Relaxed point defects in HgAg2Se2 (P21/c)

Each is one defect in a periodic cell, named by the atoms that it adds and removes. Nearby atoms may have rearranged, and its site needn't be the most stable one. Unless it was free, the lattice is the bulk crystal's, which may come from another functional.

One Ag vacancy (Ag19Hg10Se20, charge -1), relaxed in r2SCAN+rVV10:
49
Lattice="-2.0151 8.2148 6.4863 -2.2062 8.2148 -6.473 -8.4425 -8.2148 0.0266" pbc="T T T"
Se -6.018 5.204 -5.021
Se -7.821 1.112 -4.656
Se -3.636 9.315 -4.705
Ag -4.652 6.997 -3.769
Ag -8.997 -1.099 -3.73
Hg -3.139 4.079 -3.289
Hg -7.431 4.132 -3.218
Hg -3.231 12.301 -3.154
Ag -5.999 9.435 -2.798
Ag -5.956 1.172 -2.634
Ag -10.26 1.271 -2.64
Se -7.072 -1.091 -1.753
Se -7.029 7.143 -1.769
Se -2.819 7.149 -1.768
Se -4.621 3.06 -1.496
Se -8.871 -5.168 -1.433
Se -8.858 3.051 -1.44
Se -4.668 11.159 -1.421
Ag -5.693 -2.905 -0.532
Ag -5.694 5.333 -0.494
Ag -1.469 5.354 -0.485
Ag -5.583 13.527 -0.505
Ag -10.054 5.169 -0.378
Hg -4.215 -0.016 -0.043
Hg -8.458 8.189 0.036
Hg -4.16 8.342 0.024
Hg -8.45 0.019 0.08
Hg -4.221 16.341 0.054
Ag -6.989 -5.328 0.528
Ag -6.987 2.881 0.501
Ag -2.772 2.908 0.501
Ag -6.941 11.144 0.542
Se -8.052 -3.059 1.526
Se -8.009 5.192 1.484
Se -3.831 5.183 1.489
Se -3.721 13.409 1.458
Se -5.662 1.046 1.742
Se -9.923 1.187 1.775
Se -5.61 9.344 1.834
Ag -2.368 7.021 2.579
Ag -6.675 7.046 2.668
Ag -6.749 -1.199 2.765
Hg -9.449 4.095 3.249
Hg -5.171 4.048 3.32
Ag -8.101 1.257 3.738
Ag -3.659 9.345 3.786
Se -4.793 7.086 4.685
Se -9.012 -1.143 4.755
Se -6.674 2.974 5.063

One Hg vacancy (Ag20Hg9Se20, charge -2), relaxed in r2SCAN+rVV10:
49
Lattice="-2.0151 8.2148 6.4863 -2.2062 8.2148 -6.473 -8.4425 -8.2148 0.0266" pbc="T T T"
Se -6.082 5.197 -4.965
Se -3.463 9.278 -4.963
Se -7.778 1.031 -4.669
Ag -4.384 6.984 -4.219
Ag -8.954 -1.141 -3.639
Hg -3.175 4.035 -3.193
Hg -7.426 4.133 -3.115
Ag -5.63 9.373 -3.135
Ag -10.318 1.375 -2.866
Ag -5.985 1.215 -2.677
Se -2.766 7.087 -1.846
Se -6.903 7.239 -1.806
Se -7.016 -1.098 -1.664
Se -8.914 -5.154 -1.494
Se -4.763 11.315 -1.475
Se -8.812 2.878 -1.389
Se -4.596 2.967 -1.377
Ag -9.895 5.219 -0.753
Ag -5.726 5.253 -0.678
Ag -5.846 -3.122 -0.509
Ag -1.428 5.376 -0.377
Ag -5.47 13.894 -0.414
Hg -4.209 8.321 -0.153
Hg -4.297 -0.022 0.045
Hg -8.363 8.239 -0.006
Hg -8.45 -0.102 0.192
Ag -11.233 2.838 0.414
Ag -7.184 -5.664 0.46
Ag -6.808 11.346 0.546
Ag -6.934 2.963 0.712
Ag -2.763 2.997 0.794
Se -8.063 5.247 1.416
Se -3.849 5.337 1.426
Se -7.897 -3.095 1.514
Se -3.741 13.366 1.537
Se -5.643 9.316 1.703
Se -5.754 0.979 1.842
Se -9.894 1.129 1.885
Ag -6.671 7.001 2.709
Ag -2.345 6.845 2.901
Ag -7.028 -1.152 3.174
Hg -5.233 4.081 3.151
Hg -9.483 4.18 3.235
Hg -9.449 -4.104 3.269
Ag -3.709 9.358 3.685
Ag -8.276 1.234 4.262
Se -4.883 7.181 4.707
Se -9.196 -1.065 4.998
Se -6.578 3.021 5.004

One interstitial Ag atom (Ag21Hg10Se20, charge +1), loosely relaxed in r2SCAN+rVV10:
51
Lattice="-2.0151 8.2148 6.4863 -2.2062 8.2148 -6.473 -8.4425 -8.2148 0.0266" pbc="T T T"
Hg -2.211 8.212 -6.396
Se -6.002 5.181 -4.977
Se -3.706 9.375 -4.72
Se -7.849 1.082 -4.625
Ag -4.738 7.093 -3.793
Ag -8.85 -1.281 -3.73
Hg -3.381 4.027 -3.399
Hg -7.39 4.112 -3.155
Hg -11.549 4.048 -3.126
Ag -10.176 1.301 -2.83
Ag -6.013 1.269 -2.655
Ag -6.001 9.526 -2.682
Se -6.987 -1.129 -1.781
Se -2.816 7.248 -1.842
Se -6.993 7.178 -1.73
Ag -1.353 5.141 -1.527
Se -8.779 -5.402 -1.427
Se -4.551 2.965 -1.41
Se -8.882 3.051 -1.413
Se -4.57 11.198 -1.362
Ag -5.632 5.265 -0.692
Ag -5.744 13.452 -0.668
Ag -5.753 -2.947 -0.421
Ag -9.95 5.292 -0.356
Hg -8.14 0.439 -0.126
Hg -4.325 8.203 -0.031
Hg -4.138 0.05 0.134
Hg -8.433 8.21 0.075
Ag -2.43 3.263 0.446
Ag -6.973 11.112 0.538
Ag -6.829 3.015 0.596
Ag -7.032 -5.299 0.691
Ag -10.127 -1.48 0.73
Ag -11.229 2.93 0.819
Se -3.881 13.465 1.431
Se -8.031 -2.98 1.509
Se -8.004 5.184 1.521
Se -3.891 5.213 1.497
Se -9.812 1.038 1.791
Se -5.7 9.245 1.799
Se -5.667 1.084 1.86
Ag -6.612 -1.321 2.827
Ag -6.789 7.023 2.862
Hg -9.356 3.962 3.274
Hg -5.28 4.104 3.305
Ag -2.56 6.585 3.301
Ag -3.7 9.37 3.574
Ag -7.966 1.188 3.756
Se -8.961 -1.04 4.839
Se -4.871 7.171 4.755
Se -6.686 3.002 5.087

One interstitial Hg atom (Ag20Hg11Se20, charge +2), loosely relaxed in r2SCAN+rVV10:
51
Lattice="-2.0151 8.2148 6.4863 -2.2062 8.2148 -6.473 -8.4425 -8.2148 0.0266" pbc="T T T"
Hg -2.258 8.216 -6.437
Se -6.015 5.203 -4.94
Se -3.582 9.472 -4.659
Se -7.79 1.191 -4.585
Ag -8.841 -1.111 -4.118
Ag -4.66 7.124 -3.904
Hg -3.375 4.07 -3.381
Hg -7.354 4.206 -3.042
Ag -5.935 9.492 -2.852
Hg -11.26 3.87 -2.794
Ag -9.952 1.062 -2.576
Ag -6.067 1.093 -2.49
Ag -9.548 -2.726 -1.885
Se -2.947 7.256 -1.833
Se -7.125 -1.218 -1.692
Se -7.002 7.239 -1.714
Se -8.816 -5.174 -1.485
Se -4.712 3.037 -1.484
Se -4.668 11.171 -1.357
Se -8.781 2.993 -1.32
Ag -5.68 13.496 -0.672
Ag -5.798 5.273 -0.648
Ag -5.64 -2.961 -0.513
Ag -9.869 5.374 -0.42
Hg -4.38 -0.183 0.11
Hg -8.401 -0.019 0.139
Ag -2.836 2.361 0.082
Hg -8.349 8.274 0.148
Hg -4.173 8.355 0.081
Ag -6.951 -5.505 0.325
Ag -6.943 11.158 0.613
Ag -11.145 2.948 0.693
Ag -6.87 2.931 0.671
Hg -1.716 4.99 0.812
Se -3.849 13.407 1.433
Se -7.961 5.216 1.465
Se -4.123 5.445 1.471
Se -7.748 -3.246 1.715
Se -9.875 1.047 1.878
Se -5.738 1 1.872
Se -5.668 9.314 1.881
Ag -6.735 7.029 2.776
Ag -2.644 7.103 2.863
Ag -6.822 -1.179 2.983
Hg -9.295 3.89 3.129
Hg -5.088 3.961 3.296
Ag -3.92 9.45 3.95
Ag -8.097 1.185 4.035
Se -9.133 -1.164 4.748
Se -4.922 7.108 4.763
Se -6.584 2.984 5.087

One interstitial Hg atom (Ag20Hg11Se20, charge +1, atomic moments summing to 0.7 μB), relaxed in r2SCAN+rVV10:
51
Lattice="-2.0151 8.2148 6.4863 -2.2062 8.2148 -6.473 -8.4425 -8.2148 0.0266" pbc="T T T"
Se -5.973 5.189 -4.879
Se -3.588 9.488 -4.69
Se -7.788 1.287 -4.534
Ag -8.852 -1.008 -4.432
Ag -4.651 7.157 -3.905
Hg -3.413 4.057 -3.373
Hg -11.414 3.949 -2.962
Hg -7.436 4.315 -2.971
Ag -5.928 9.522 -2.832
Ag -9.92 1.019 -2.638
Ag -6.098 1.061 -2.396
Ag -9.414 -2.687 -2.286
Se -2.953 7.252 -1.856
Se -7.069 -1.295 -1.716
Se -6.897 7.283 -1.582
Se -8.779 -5.204 -1.541
Se -4.747 3.041 -1.476
Se -4.629 11.181 -1.359
Se -8.832 2.963 -1.298
Ag -5.71 13.451 -0.573
Ag -5.84 5.216 -0.484
Ag -5.595 -2.919 -0.373
Ag -9.838 5.424 -0.448
Hg -0.124 0.047 -0.062
Hg -8.37 -0.091 0.103
Ag -2.836 2.517 0.122
Hg -4.198 8.26 0.102
Hg -4.336 -0.125 0.152
Hg -8.331 8.321 0.221
Ag -7.024 -5.412 0.402
Hg -1.627 5.199 0.364
Ag -11.06 2.895 0.559
Ag -6.978 2.827 0.683
Ag -6.956 11.107 0.656
Se -7.963 5.236 1.441
Se -3.793 13.327 1.46
Se -4.067 5.27 1.567
Se -7.69 -3.146 1.799
Se -9.864 0.977 1.835
Se -5.739 0.984 1.929
Se -5.635 9.284 1.919
Ag -2.667 7.056 2.76
Ag -6.751 7.011 2.853
Hg -9.24 3.775 3.043
Ag -6.767 -1.169 3.224
Hg -5.227 3.981 3.374
Ag -3.894 9.404 3.992
Ag -8.193 1.185 4.087
Se -9.191 -1.204 4.72
Se -4.901 7.092 4.819
Se -6.648 2.945 5.176

Se in place of one Ag atom (Ag19Hg10Se21, charge +1), relaxed in r2SCAN+rVV10:
50
Lattice="-2.0151 8.2148 6.4863 -2.2062 8.2148 -6.473 -8.4425 -8.2148 0.0266" pbc="T T T"
Se -6 5.39 -5.105
Se -7.938 0.94 -4.789
Se -3.598 9.217 -4.682
Ag -8.785 -1.383 -3.661
Ag -4.497 6.812 -3.562
Hg -7.339 4.115 -3.363
Hg -11.438 4.109 -3.235
Hg -3.282 3.999 -3.012
Ag -6.066 1.35 -2.941
Ag -10.087 1.229 -2.806
Ag -5.816 9.329 -2.682
Se -6.989 7.092 -1.816
Se -6.982 -0.999 -1.709
Se -2.679 7.23 -1.69
Se -8.721 3.023 -1.585
Se -4.607 11.4 -1.504
Se -8.964 -5.139 -1.441
Se -4.675 2.81 -1.296
Ag -5.683 -3.015 -0.775
Ag -5.621 5.224 -0.726
Ag -9.881 5.229 -0.559
Ag -6.182 13.283 -0.647
Ag -1.473 5.384 -0.333
Hg -8.488 8.047 -0.032
Hg -4.324 8.214 -0.032
Hg -8.353 0.083 0.128
Hg -4.178 0.064 0.056
Ag -6.953 -5.42 0.351
Se -3.138 11.503 0.535
Ag -6.946 2.953 0.554
Ag -2.697 3.016 0.932
Ag -7.14 11.139 1.004
Se -7.852 -3.057 1.412
Se -3.881 5.261 1.432
Se -8.041 5.194 1.51
Se -4.059 13.454 1.616
Se -5.706 9.206 1.823
Se -5.595 1.133 1.865
Se -9.803 1.217 1.869
Ag -2.387 7.056 2.513
Ag -6.706 -1.121 2.67
Ag -6.731 6.927 2.931
Hg -5.305 4.101 3.2
Hg -9.426 4.109 3.331
Ag -3.697 9.448 3.62
Ag -8.021 1.2 3.898
Se -9.059 -1.181 4.653
Se -4.766 7.24 4.729
Se -6.525 2.918 5.107
Hg -2.105 8.229 6.308

Se in place of one Hg atom (Ag20Hg9Se21, charge +2), relaxed in r2SCAN+rVV10:
50
Lattice="-2.0151 8.2148 6.4863 -2.2062 8.2148 -6.473 -8.4425 -8.2148 0.0266" pbc="T T T"
Se -10.622 0.026 -6.393
Se -6.007 5.279 -5.055
Se -7.797 1.325 -4.57
Se -3.784 9.183 -4.615
Ag -9.042 -0.888 -4.178
Ag -4.673 6.786 -3.437
Hg -3.248 4.115 -3.283
Hg -7.445 4.246 -3.25
Ag -5.927 9.497 -2.805
Ag -10.298 1.275 -2.591
Ag -5.99 1.101 -2.346
Se -7.155 -1.208 -1.968
Se -7.037 7.242 -1.703
Se -2.763 7.156 -1.706
Se -9.014 -5.073 -1.537
Se -8.83 3.082 -1.466
Se -4.634 3.067 -1.457
Se -4.738 11.417 -1.447
Ag -5.773 -3.029 -0.669
Ag -5.735 5.335 -0.547
Ag -9.731 5.498 -0.509
Ag -5.296 13.96 -0.377
Ag -1.518 5.425 -0.176
Hg -4.249 -0.137 -0.069
Hg -8.426 -0.048 -0.076
Hg -4.201 8.275 0.076
Hg -8.357 8.377 0.162
Ag -7.298 -5.715 0.312
Ag -11.115 2.843 0.267
Ag -6.96 2.803 0.475
Ag -2.897 2.783 0.586
Ag -6.872 11.249 0.656
Se -7.866 -3.209 1.437
Se -7.968 5.146 1.468
Se -3.868 5.161 1.461
Se -3.647 13.305 1.523
Se -9.878 1.039 1.721
Se -5.653 0.971 1.745
Se -5.549 9.374 1.918
Ag -2.377 6.921 2.621
Ag -6.842 7.18 2.596
Ag -6.789 -1.266 2.885
Hg -9.435 -4.16 3.208
Hg -9.417 4.029 3.204
Hg -5.223 3.977 3.243
Ag -8.042 1.38 3.566
Ag -3.596 9.104 4.222
Se -8.93 -1.029 4.627
Se -4.876 6.924 4.609
Se -6.631 2.938 5.074

Se in place of one Hg atom (Ag20Hg9Se21, charge +1, atomic moments summing to 0.8 μB), relaxed in r2SCAN+rVV10:
50
Lattice="-2.0151 8.2148 6.4863 -2.2062 8.2148 -6.473 -8.4425 -8.2148 0.0266" pbc="T T T"
Se -10.637 0.022 -6.429
Se -6.031 5.267 -5.038
Se -7.788 1.321 -4.574
Se -3.793 9.222 -4.632
Ag -9.016 -0.927 -4.138
Ag -4.665 6.823 -3.502
Hg -3.261 4.11 -3.306
Hg -7.451 4.241 -3.217
Ag -5.924 9.491 -2.823
Ag -10.281 1.278 -2.67
Ag -6.004 1.098 -2.324
Se -7.135 -1.21 -1.908
Se -2.748 7.162 -1.735
Se -7.037 7.252 -1.701
Se -9.012 -5.06 -1.528
Se -8.849 3.063 -1.454
Se -4.626 3.061 -1.463
Se -4.753 11.415 -1.444
Ag -5.791 -3.073 -0.642
Ag -5.727 5.326 -0.592
Ag -9.741 5.455 -0.47
Ag -5.292 13.973 -0.377
Ag -1.483 5.434 -0.24
Hg -4.224 -0.117 -0.061
Hg -8.429 -0.051 -0.031
Hg -4.195 8.275 0.04
Hg -8.379 8.346 0.164
Ag -7.297 -5.739 0.313
Ag -11.157 2.814 0.309
Ag -6.96 2.805 0.473
Ag -2.861 2.85 0.584
Ag -6.884 11.251 0.654
Se -3.856 5.203 1.437
Se -7.878 -3.204 1.451
Se -7.945 5.142 1.488
Se -3.642 13.291 1.511
Se -5.655 0.969 1.737
Se -9.881 1.052 1.753
Se -5.559 9.363 1.882
Ag -6.853 7.193 2.621
Ag -2.387 6.93 2.676
Ag -6.787 -1.249 2.871
Hg -9.398 4.035 3.228
Hg -5.219 4.002 3.202
Hg -1.001 4.053 3.191
Ag -8.056 1.33 3.674
Ag -3.636 9.154 4.14
Se -8.919 -1.074 4.647
Se -4.877 6.929 4.614
Se -6.596 2.951 5.048

Ag in place of one Se atom (Ag21Hg10Se19, charge +1), relaxed in r2SCAN+rVV10:
50
Lattice="-2.0151 8.2148 6.4863 -2.2062 8.2148 -6.473 -8.4425 -8.2148 0.0266" pbc="T T T"
Se -5.905 5.234 -5.087
Se -3.664 9.238 -4.715
Ag -7.89 1.192 -3.769
Ag -4.861 7.052 -3.529
Hg -7.354 4.143 -3.351
Ag -9 -1.511 -3.322
Hg -3.229 4.268 -3.292
Ag -5.281 0.852 -2.553
Ag -10.468 1.331 -2.62
Ag -6.101 9.428 -2.379
Se -7.015 -0.927 -1.779
Se -2.846 7.159 -1.685
Se -8.633 2.827 -1.598
Se -4.547 11.321 -1.569
Se -4.666 3.176 -1.502
Se -7.268 7.29 -1.505
Se -8.769 -5.192 -1.403
Ag -9.732 5.321 -0.74
Ag -5.666 -2.879 -0.591
Ag -9.785 -2.869 -0.543
Ag -5.606 5.562 -0.507
Ag -5.717 13.489 -0.536
Hg -4.137 -0.118 0.113
Hg -4.251 16.224 0.072
Hg -8.301 0.049 0.19
Hg -4.177 8.321 0.153
Ag -7.091 10.942 0.193
Ag -2.741 2.782 0.312
Ag -11.088 2.862 0.32
Hg -9.059 8.564 0.271
Ag -6.868 -5.718 0.514
Ag -6.769 2.955 0.516
Se -8.094 5.097 1.327
Se -7.797 -3.124 1.376
Se -3.683 5.205 1.401
Se -3.715 13.428 1.413
Se -5.611 1.034 1.82
Se -9.841 1.155 1.849
Ag -6.764 7.235 1.831
Se -5.62 9.601 1.832
Ag -2.713 7.233 2.689
Ag -6.683 -1.295 2.859
Hg -9.457 -4.082 3.028
Hg -5.231 4.096 3.044
Hg -9.458 4.05 3.181
Ag -8.076 1.069 4.004
Ag -3.909 9.391 4.222
Se -9.166 -1.23 4.639
Se -4.93 7.02 4.609
Se -6.712 3.112 4.834

Ag in place of one Se atom (Ag21Hg10Se19, charge -1), relaxed in r2SCAN+rVV10:
50
Lattice="-2.0151 8.2148 6.4863 -2.2062 8.2148 -6.473 -8.4425 -8.2148 0.0266" pbc="T T T"
Se -5.735 5.182 -4.961
Ag -7.298 1.177 -4.661
Se -3.466 9.294 -4.741
Ag -8.403 -1.296 -4.061
Ag -4.618 7.157 -3.634
Hg -7.457 3.616 -3.543
Hg -3.154 4.334 -3.239
Ag -9.713 1.316 -3.149
Ag -6.047 9.318 -2.323
Ag -6.123 1.293 -2.055
Se -6.934 6.886 -2.055
Se -7.048 -1.124 -1.733
Se -2.632 7.367 -1.732
Se -4.601 11.257 -1.483
Se -8.824 -5.155 -1.437
Se -4.48 3.166 -1.426
Se -9.051 3.168 -1.299
Ag -1.537 5.301 -0.653
Ag -5.974 13.257 -0.482
Ag -5.611 5.44 -0.399
Ag -9.9 5.439 -0.273
Hg -8.559 7.966 -0.228
Ag -5.632 -2.813 -0.148
Hg -8.588 0.088 -0.034
Hg -4.188 8.271 0.053
Hg -4.142 -0.098 0.19
Ag -7.196 10.669 0.23
Ag -7.043 2.75 0.331
Ag -2.723 2.861 0.579
Ag -11.173 3.034 0.595
Ag -7.117 -5.453 0.755
Se -8.073 -2.96 1.394
Se -3.809 13.597 1.389
Se -3.757 5.214 1.522
Se -7.785 5.155 1.6
Se -5.553 1.24 1.85
Se -5.639 9.398 1.804
Se -9.924 1.133 1.871
Ag -6.622 -1.143 2.455
Ag -7.069 7.433 2.737
Ag -2.723 7.226 2.764
Hg -9.415 -4.088 3.235
Hg -9.41 4.003 3.177
Hg -5.294 4.214 3.274
Ag -7.941 1.105 3.787
Ag -4.004 9.496 4.064
Se -9.069 -1.188 4.58
Se -4.901 7.078 4.703
Se -6.807 3.112 4.997
Hg -10.449 -0.036 6.35

Ag in place of one Hg atom (Ag21Hg9Se20, charge -1), relaxed in r2SCAN+rVV10:
50
Lattice="-2.0151 8.2148 6.4863 -2.2062 8.2148 -6.473 -8.4425 -8.2148 0.0266" pbc="T T T"
Se -6.045 5.189 -5.007
Se -3.516 9.432 -4.658
Se -7.815 1.125 -4.629
Ag -4.465 7.059 -4.263
Ag -9.078 -1.035 -3.811
Hg -3.178 3.997 -3.266
Hg -7.413 4.218 -3.128
Ag -5.754 9.294 -2.913
Ag -5.986 1.147 -2.622
Ag -10.289 1.223 -2.46
Se -2.808 7.004 -1.85
Se -6.998 7.2 -1.757
Se -7.079 -1.105 -1.722
Se -8.972 -5.101 -1.475
Se -4.631 2.991 -1.456
Se -4.799 11.328 -1.508
Se -8.789 3.017 -1.382
Ag -5.721 5.284 -0.613
Ag -5.779 -3.001 -0.521
Ag -9.934 5.283 -0.484
Ag -5.549 13.813 -0.319
Ag -9.84 -2.685 -0.194
Hg -4.282 -0.027 -0.072
Hg -4.255 8.208 -0.13
Hg -8.381 8.241 0.097
Hg -8.405 0.006 0.155
Ag -2.824 10.902 0.222
Ag -7.115 -5.597 0.346
Ag -2.727 2.938 0.518
Ag -6.885 11.217 0.547
Ag -6.945 2.925 0.641
Se -3.877 5.198 1.411
Se -7.865 -3.116 1.535
Se -8.032 5.221 1.485
Se -3.694 13.313 1.501
Se -5.585 9.318 1.745
Se -5.662 1.012 1.783
Se -9.854 1.21 1.875
Ag -2.369 6.991 2.481
Ag -6.686 7.072 2.647
Ag -6.904 -1.082 2.937
Hg -5.25 3.997 3.158
Hg -1.009 4.107 3.237
Hg -9.486 4.216 3.295
Ag -3.584 9.247 3.83
Ag -8.197 1.155 4.286
Se -9.146 -1.217 4.684
Se -4.849 7.088 4.653
Se -6.621 3.025 5.032
Ag -2.016 8.215 6.477

Hg in place of one Se atom (Ag20Hg11Se19, charge +2), relaxed in r2SCAN+rVV10:
50
Lattice="-2.0151 8.2148 6.4863 -2.2062 8.2148 -6.473 -8.4425 -8.2148 0.0266" pbc="T T T"
Se -5.867 5.14 -5.002
Se -3.533 9.248 -4.797
Hg -8.012 0.905 -4.493
Ag -4.739 7.103 -3.658
Hg -3.19 4.26 -3.382
Ag -9.001 -1.614 -3.274
Hg -7.322 4.068 -3.253
Ag -10.252 1.317 -2.771
Ag -6.064 9.454 -2.494
Ag -5.713 1.139 -2.305
Se -7.012 7.023 -1.917
Se -7.016 -0.998 -1.752
Se -2.846 7.26 -1.675
Se -8.91 -5.084 -1.598
Se -8.762 2.971 -1.503
Se -4.513 3.22 -1.48
Se -4.531 11.203 -1.427
Ag -5.803 13.375 -0.647
Ag -9.836 5.299 -0.534
Ag -1.422 5.416 -0.543
Ag -5.589 5.457 -0.438
Ag -5.629 -2.729 -0.317
Hg -8.378 8.175 -0.029
Hg -8.412 0.059 0.115
Hg -4.125 -0.034 0.154
Hg -4.222 8.276 0.199
Ag -7.139 10.821 0.231
Ag -7.102 -5.378 0.332
Ag -6.838 2.876 0.397
Ag -2.662 2.894 0.463
Ag -11.169 2.943 0.624
Se -3.756 13.562 1.326
Se -7.979 -3.099 1.435
Se -7.939 5.18 1.361
Se -3.75 5.158 1.519
Se -9.854 1.122 1.892
Se -5.594 1.144 1.854
Se -5.693 9.489 1.885
Ag -6.816 7.188 2.505
Ag -6.762 -1.135 2.583
Ag -2.64 7.142 2.707
Hg -9.411 4.01 3.058
Hg -5.274 4.084 3.213
Hg -1.024 4.102 3.188
Ag -8.022 1.117 4.022
Ag -3.908 9.365 4.095
Se -9.021 -1.219 4.588
Se -4.953 7.048 4.681
Se -6.812 3.142 5.005
Hg -2.038 8.114 6.312

Hg in place of one Se atom (Ag20Hg11Se19, charge +1, atomic moments summing to 0.7 μB), loosely relaxed in r2SCAN+rVV10:
50
Lattice="-2.0151 8.2148 6.4863 -2.2062 8.2148 -6.473 -8.4425 -8.2148 0.0266" pbc="T T T"
Se -5.857 5.074 -5.057
Se -3.538 9.278 -4.742
Hg -7.954 0.981 -4.496
Ag -4.755 7.115 -3.755
Ag -8.939 -1.556 -3.312
Hg -7.336 4.019 -3.284
Hg -3.19 4.309 -3.318
Ag -10.177 1.21 -2.676
Ag -5.576 1.083 -2.442
Ag -6.048 9.35 -2.35
Se -6.935 6.898 -1.996
Se -6.986 -0.958 -1.746
Se -2.857 7.225 -1.688
Se -8.886 -5.123 -1.51
Se -8.81 3.051 -1.466
Se -4.58 3.236 -1.477
Se -4.54 11.224 -1.452
Ag -1.456 5.373 -0.565
Ag -5.859 13.311 -0.578
Ag -9.821 5.388 -0.521
Ag -5.619 -2.739 -0.367
Ag -5.588 5.518 -0.277
Hg -8.492 8.104 -0.153
Hg -8.425 0.095 0.076
Hg -4.116 -0.058 0.164
Hg -4.245 8.289 0.159
Ag -7.215 10.75 0.215
Ag -7.005 -5.279 0.409
Ag -2.741 2.804 0.431
Ag -6.874 2.851 0.412
Ag -11.154 3 0.577
Se -8 -3.024 1.434
Se -7.962 5.148 1.416
Se -3.758 13.576 1.365
Se -3.685 5.151 1.543
Se -9.903 1.126 1.84
Se -5.557 1.166 1.87
Se -5.66 9.539 1.882
Ag -6.719 7.181 2.344
Ag -6.703 -1.125 2.563
Ag -2.744 7.228 2.769
Hg -9.435 3.989 3.118
Hg -9.426 -4.127 3.206
Hg -5.25 4.095 3.214
Ag -8.034 1.098 3.891
Ag -4.013 9.409 4.205
Se -9.093 -1.188 4.607
Se -4.949 7.008 4.677
Se -6.838 3.116 4.935
Hg -10.44 -0.041 6.413
